Relaxed structures from a DFT study of SiMe3F adsorbed on Ru(0001), with a quarter layer of O in hcp hollows (2×2)

They can include metastable forms and reference structures, such as a clean host or a free molecule. Learned potentials proposed many of the starting structures, and made any amorphous part.

A slab (C3FH9O4Ru64Si), relaxed in r2SCAN+rVV10 with the first 32 atoms held:
82
Lattice="10.788 0 0 -5.394 9.3427 0 0 0 28" pbc="T T F"
Ru 0 1.557 5
Ru 2.697 1.557 5
Ru 5.394 1.557 5
Ru 8.091 1.557 5
Ru -1.349 3.893 5
Ru 1.349 3.893 5
Ru 4.045 3.893 5
Ru 6.743 3.893 5
Ru -2.697 6.229 5
Ru 0 6.229 5
Ru 2.697 6.229 5
Ru 5.394 6.229 5
Ru -4.045 8.564 5
Ru -1.349 8.564 5
Ru 1.349 8.564 5
Ru 4.045 8.564 5
Ru 1.349 0.779 7.126
Ru 4.045 0.779 7.126
Ru 6.743 0.779 7.126
Ru 9.44 0.779 7.126
Ru 0 3.114 7.126
Ru 2.697 3.114 7.126
Ru 5.394 3.114 7.126
Ru 8.091 3.114 7.126
Ru -1.349 5.45 7.126
Ru 1.349 5.45 7.126
Ru 4.045 5.45 7.126
Ru 6.743 5.45 7.126
Ru -2.697 7.786 7.126
Ru 0 7.786 7.126
Ru 2.697 7.786 7.126
Ru 5.394 7.786 7.126
Ru 0.006 1.553 9.215
Ru 5.402 1.552 9.215
Ru -2.69 6.225 9.213
Ru 2.704 6.226 9.215
Ru 2.702 1.529 9.273
Ru 8.096 1.526 9.273
Ru -1.321 3.904 9.273
Ru 1.324 3.907 9.268
Ru 4.073 3.903 9.272
Ru 6.717 3.908 9.268
Ru 0.004 6.199 9.273
Ru 5.399 6.199 9.273
Ru -4.017 8.575 9.274
Ru -1.374 8.579 9.268
Ru 1.378 8.575 9.273
Ru 4.02 8.579 9.27
Ru 2.696 3.115 11.282
Ru 8.089 3.113 11.266
Ru 0 7.788 11.267
Ru 5.392 7.786 11.267
Ru 1.43 0.72 11.358
Ru 3.975 0.725 11.354
Ru 6.827 0.73 11.367
Ru 9.364 0.735 11.366
Ru -0.011 3.202 11.354
Ru 5.405 3.202 11.353
Ru -1.265 5.402 11.364
Ru 1.267 5.415 11.355
Ru 4.137 5.409 11.357
Ru 6.667 5.407 11.363
Ru -2.697 7.872 11.364
Ru 2.697 7.872 11.367
O 0.017 1.558 12.495
O 5.392 1.559 12.502
O -2.691 6.224 12.499
O 2.705 6.212 12.498
F 2.574 3.163 13.546
H 5.513 3.396 14.521
H 4.068 0.708 14.56
H 4.622 4.892 14.829
H 2.381 0.594 15.084
Si 3.156 2.931 15.073
C 4.754 3.858 15.156
C 3.332 1.1 15.266
H 1.713 4.726 15.932
H 0.878 3.168 15.972
C 1.836 3.662 16.146
H 5.139 3.876 16.18
H 3.663 0.844 16.276
H 2.082 3.558 17.205

A slab (C3FH9O4Ru64Si), relaxed in r2SCAN+rVV10 with the first 32 atoms held:
82
Lattice="10.788 0 0 -5.394 9.3427 0 0 0 28" pbc="T T F"
Ru 0 1.557 5
Ru 2.697 1.557 5
Ru 5.394 1.557 5
Ru 8.091 1.557 5
Ru -1.349 3.893 5
Ru 1.349 3.893 5
Ru 4.045 3.893 5
Ru 6.743 3.893 5
Ru -2.697 6.229 5
Ru 0 6.229 5
Ru 2.697 6.229 5
Ru 5.394 6.229 5
Ru -4.045 8.564 5
Ru -1.349 8.564 5
Ru 1.349 8.564 5
Ru 4.045 8.564 5
Ru 1.349 0.779 7.126
Ru 4.045 0.779 7.126
Ru 6.743 0.779 7.126
Ru 9.44 0.779 7.126
Ru 0 3.114 7.126
Ru 2.697 3.114 7.126
Ru 5.394 3.114 7.126
Ru 8.091 3.114 7.126
Ru -1.349 5.45 7.126
Ru 1.349 5.45 7.126
Ru 4.045 5.45 7.126
Ru 6.743 5.45 7.126
Ru -2.697 7.786 7.126
Ru 0 7.786 7.126
Ru 2.697 7.786 7.126
Ru 5.394 7.786 7.126
Ru 0.006 1.553 9.215
Ru 5.402 1.552 9.215
Ru -2.69 6.225 9.213
Ru 2.704 6.226 9.215
Ru 2.702 1.529 9.273
Ru 8.096 1.527 9.273
Ru -1.32 3.905 9.273
Ru 1.324 3.907 9.269
Ru 4.073 3.903 9.271
Ru 6.718 3.908 9.268
Ru 0.004 6.199 9.273
Ru 5.4 6.199 9.272
Ru -4.017 8.575 9.274
Ru -1.375 8.579 9.269
Ru 1.378 8.575 9.273
Ru 4.019 8.579 9.27
Ru 2.698 3.115 11.282
Ru 8.089 3.113 11.266
Ru 0.001 7.787 11.267
Ru 5.392 7.786 11.267
Ru 1.43 0.72 11.358
Ru 3.975 0.726 11.355
Ru 6.826 0.731 11.369
Ru 9.364 0.735 11.367
Ru -0.01 3.202 11.355
Ru 5.405 3.201 11.352
Ru -1.265 5.402 11.365
Ru 1.267 5.415 11.355
Ru 4.136 5.41 11.355
Ru 6.667 5.407 11.363
Ru -2.697 7.872 11.365
Ru 2.697 7.872 11.368
O 0.017 1.558 12.495
O 5.389 1.56 12.504
O -2.692 6.224 12.498
O 2.705 6.21 12.499
F 2.611 3.149 13.543
H 5.551 3.476 14.466
H 4.71 5.019 14.669
H 4.07 0.842 14.851
Si 3.191 3.121 15.089
C 4.814 4.009 15.072
H 2.381 0.814 15.376
C 3.338 1.324 15.504
H 1.771 5.036 15.656
H 0.922 3.516 15.958
C 1.886 4.021 16.045
H 5.213 4.091 16.087
H 3.663 1.182 16.538
H 2.139 4.091 17.105

A slab (C3FH9O4Ru64Si), relaxed in r2SCAN+rVV10 with the first 32 atoms held:
82
Lattice="10.788 0 0 -5.394 9.3427 0 0 0 28" pbc="T T F"
Ru 0 1.557 5
Ru 2.697 1.557 5
Ru 5.394 1.557 5
Ru 8.091 1.557 5
Ru -1.349 3.893 5
Ru 1.349 3.893 5
Ru 4.045 3.893 5
Ru 6.743 3.893 5
Ru -2.697 6.229 5
Ru 0 6.229 5
Ru 2.697 6.229 5
Ru 5.394 6.229 5
Ru -4.045 8.564 5
Ru -1.349 8.564 5
Ru 1.349 8.564 5
Ru 4.045 8.564 5
Ru 1.349 0.779 7.126
Ru 4.045 0.779 7.126
Ru 6.743 0.779 7.126
Ru 9.44 0.779 7.126
Ru 0 3.114 7.126
Ru 2.697 3.114 7.126
Ru 5.394 3.114 7.126
Ru 8.091 3.114 7.126
Ru -1.349 5.45 7.126
Ru 1.349 5.45 7.126
Ru 4.045 5.45 7.126
Ru 6.743 5.45 7.126
Ru -2.697 7.786 7.126
Ru 0 7.786 7.126
Ru 2.697 7.786 7.126
Ru 5.394 7.786 7.126
Ru 0.007 1.554 9.214
Ru 5.401 1.554 9.214
Ru -2.69 6.225 9.215
Ru 2.704 6.225 9.215
Ru 2.703 1.528 9.272
Ru 8.096 1.528 9.272
Ru -1.32 3.904 9.271
Ru 1.323 3.908 9.268
Ru 4.074 3.903 9.273
Ru 6.717 3.908 9.27
Ru 0.005 6.199 9.271
Ru 5.399 6.2 9.273
Ru -4.018 8.573 9.275
Ru -1.374 8.579 9.27
Ru 1.377 8.575 9.273
Ru 4.021 8.578 9.272
Ru 2.695 3.115 11.266
Ru 8.092 3.116 11.266
Ru -0.001 7.786 11.266
Ru 5.393 7.786 11.304
Ru 1.441 0.743 11.353
Ru 3.97 0.736 11.364
Ru 6.827 0.731 11.364
Ru 9.358 0.746 11.353
Ru 0 3.204 11.363
Ru 5.394 3.202 11.363
Ru -1.264 5.401 11.364
Ru 1.271 5.406 11.363
Ru 4.125 5.392 11.356
Ru 6.671 5.398 11.355
Ru -2.684 7.875 11.356
Ru 2.686 7.874 11.355
O 0.009 1.554 12.498
O 5.402 1.554 12.495
O -2.692 6.229 12.492
O 2.704 6.227 12.493
H 5.541 8.466 13.188
H 4.463 7.153 13.903
C 5.384 7.725 14.015
H 6.249 7.066 14.097
H 9.135 1.248 14.528
H 1.484 1.248 14.723
H 2.827 9.262 15.253
C 9.097 0.56 15.376
Si 5.26 8.907 15.478
C 1.402 0.591 15.593
H -3.098 9.307 15.63
H 8.955 1.153 16.283
H 1.393 1.217 16.488
F 5.174 7.969 16.777

A slab (C3FH9O4Ru64Si), relaxed in rev-vdW-DF2 with the first 32 atoms held:
82
Lattice="10.8452 0 0 -5.4226 9.3922 0 0 0 28.1484" pbc="T T F"
Ru 0 1.565 5.027
Ru 2.711 1.565 5.027
Ru 5.423 1.565 5.027
Ru 8.134 1.565 5.027
Ru -1.356 3.914 5.027
Ru 1.356 3.914 5.027
Ru 4.066 3.914 5.027
Ru 6.779 3.914 5.027
Ru -2.711 6.262 5.027
Ru 0 6.262 5.027
Ru 2.711 6.262 5.027
Ru 5.423 6.262 5.027
Ru -4.066 8.609 5.027
Ru -1.356 8.609 5.027
Ru 1.356 8.609 5.027
Ru 4.066 8.609 5.027
Ru 1.356 0.783 7.164
Ru 4.066 0.783 7.164
Ru 6.779 0.783 7.164
Ru 9.49 0.783 7.164
Ru 0 3.131 7.164
Ru 2.711 3.131 7.164
Ru 5.423 3.131 7.164
Ru 8.134 3.131 7.164
Ru -1.356 5.479 7.164
Ru 1.356 5.479 7.164
Ru 4.066 5.479 7.164
Ru 6.779 5.479 7.164
Ru -2.711 7.827 7.164
Ru 0 7.827 7.164
Ru 2.711 7.827 7.164
Ru 5.423 7.827 7.164
Ru 2.716 1.539 9.32
Ru 8.138 1.538 9.319
Ru 0.006 1.561 9.266
Ru 5.43 1.561 9.266
Ru -1.33 3.924 9.319
Ru 1.333 3.927 9.318
Ru 4.092 3.923 9.32
Ru 6.754 3.928 9.316
Ru 0.003 6.234 9.318
Ru 5.427 6.234 9.318
Ru -2.705 6.258 9.264
Ru 2.718 6.259 9.266
Ru -4.041 8.62 9.32
Ru -1.38 8.624 9.316
Ru 1.382 8.62 9.319
Ru 4.043 8.624 9.316
Ru 2.71 3.133 11.346
Ru 8.133 3.13 11.328
Ru 0.001 7.828 11.328
Ru 5.42 7.827 11.328
Ru 1.434 0.725 11.416
Ru 3.998 0.73 11.414
Ru 6.861 0.736 11.427
Ru 9.416 0.742 11.426
Ru -0.011 3.217 11.414
Ru 5.433 3.218 11.414
Ru -1.273 5.432 11.424
Ru 1.277 5.447 11.412
Ru 4.155 5.44 11.414
Ru 6.705 5.438 11.423
Ru -2.712 7.911 11.423
Ru 2.71 7.911 11.426
O 0.016 1.569 12.563
O 5.419 1.569 12.562
O 2.718 6.247 12.569
O -2.705 6.257 12.566
F 2.707 3.006 13.646
H 1.197 5.498 14.706
H 4.257 5.471 14.71
H 0.271 4.024 15.094
H 5.155 3.981 15.103
Si 2.709 3.601 15.204
C 1.159 4.616 15.364
C 4.277 4.589 15.368
H 3.58 1.44 16.037
H 1.799 1.455 16.033
C 2.694 2.058 16.246
H 4.407 4.941 16.404
H 1.031 4.969 16.399
H 2.694 2.302 17.319

A slab (C3FH9O4Ru64Si), relaxed in vdW-DF2 with the first 32 atoms held:
82
Lattice="11.1785 0 0 -5.5893 9.6809 0 0 0 29.0136" pbc="T T F"
Ru 0 1.613 5.181
Ru 2.795 1.613 5.181
Ru 5.589 1.613 5.181
Ru 8.384 1.613 5.181
Ru -1.398 4.034 5.181
Ru 1.398 4.034 5.181
Ru 4.191 4.034 5.181
Ru 6.987 4.034 5.181
Ru -2.795 6.455 5.181
Ru 0 6.455 5.181
Ru 2.795 6.455 5.181
Ru 5.589 6.455 5.181
Ru -4.191 8.874 5.181
Ru -1.398 8.874 5.181
Ru 1.398 8.874 5.181
Ru 4.191 8.874 5.181
Ru 1.398 0.807 7.384
Ru 4.191 0.807 7.384
Ru 6.987 0.807 7.384
Ru 9.782 0.807 7.384
Ru 0 3.227 7.384
Ru 2.795 3.227 7.384
Ru 5.589 3.227 7.384
Ru 8.384 3.227 7.384
Ru -1.398 5.647 7.384
Ru 1.398 5.647 7.384
Ru 4.191 5.647 7.384
Ru 6.987 5.647 7.384
Ru -2.795 8.068 7.384
Ru 0 8.068 7.384
Ru 2.795 8.068 7.384
Ru 5.589 8.068 7.384
Ru 0.006 1.61 9.543
Ru 5.596 1.609 9.543
Ru -2.789 6.451 9.541
Ru 2.8 6.452 9.542
Ru 2.799 1.582 9.611
Ru 8.388 1.579 9.61
Ru -1.366 4.048 9.61
Ru 4.221 4.046 9.61
Ru 1.369 4.05 9.607
Ru 6.957 4.051 9.604
Ru 0.004 6.42 9.609
Ru 5.594 6.42 9.608
Ru -4.16 8.888 9.61
Ru -1.427 8.892 9.605
Ru 1.429 8.888 9.61
Ru 4.162 8.892 9.605
Ru 2.793 3.229 11.684
Ru 8.382 3.227 11.668
Ru 0 8.069 11.669
Ru 5.586 8.068 11.668
Ru 1.49 0.74 11.773
Ru 4.109 0.746 11.771
Ru 7.083 0.751 11.784
Ru 9.692 0.757 11.781
Ru -0.012 3.33 11.771
Ru 5.6 3.33 11.767
Ru -1.302 5.592 11.781
Ru 1.303 5.607 11.77
Ru 4.296 5.6 11.77
Ru 6.9 5.598 11.777
Ru -2.795 8.166 11.779
Ru 2.794 8.168 11.782
O 0.015 1.614 12.902
O 5.587 1.617 12.909
O -2.788 6.449 12.91
O 2.805 6.439 12.911
F 2.73 3.133 14.089
H 5.114 4.837 15.16
H 5.475 3.118 15.382
H 2.188 5.854 15.388
Si 3.049 3.549 15.685
C 4.877 3.953 15.759
H 0.889 4.761 15.891
C 1.941 5.016 16.046
H 3.219 1.161 16.342
H 1.551 1.735 16.479
C 2.596 2.005 16.649
H 5.186 4.154 16.79
H 2.058 5.348 17.082
H 2.737 2.155 17.724
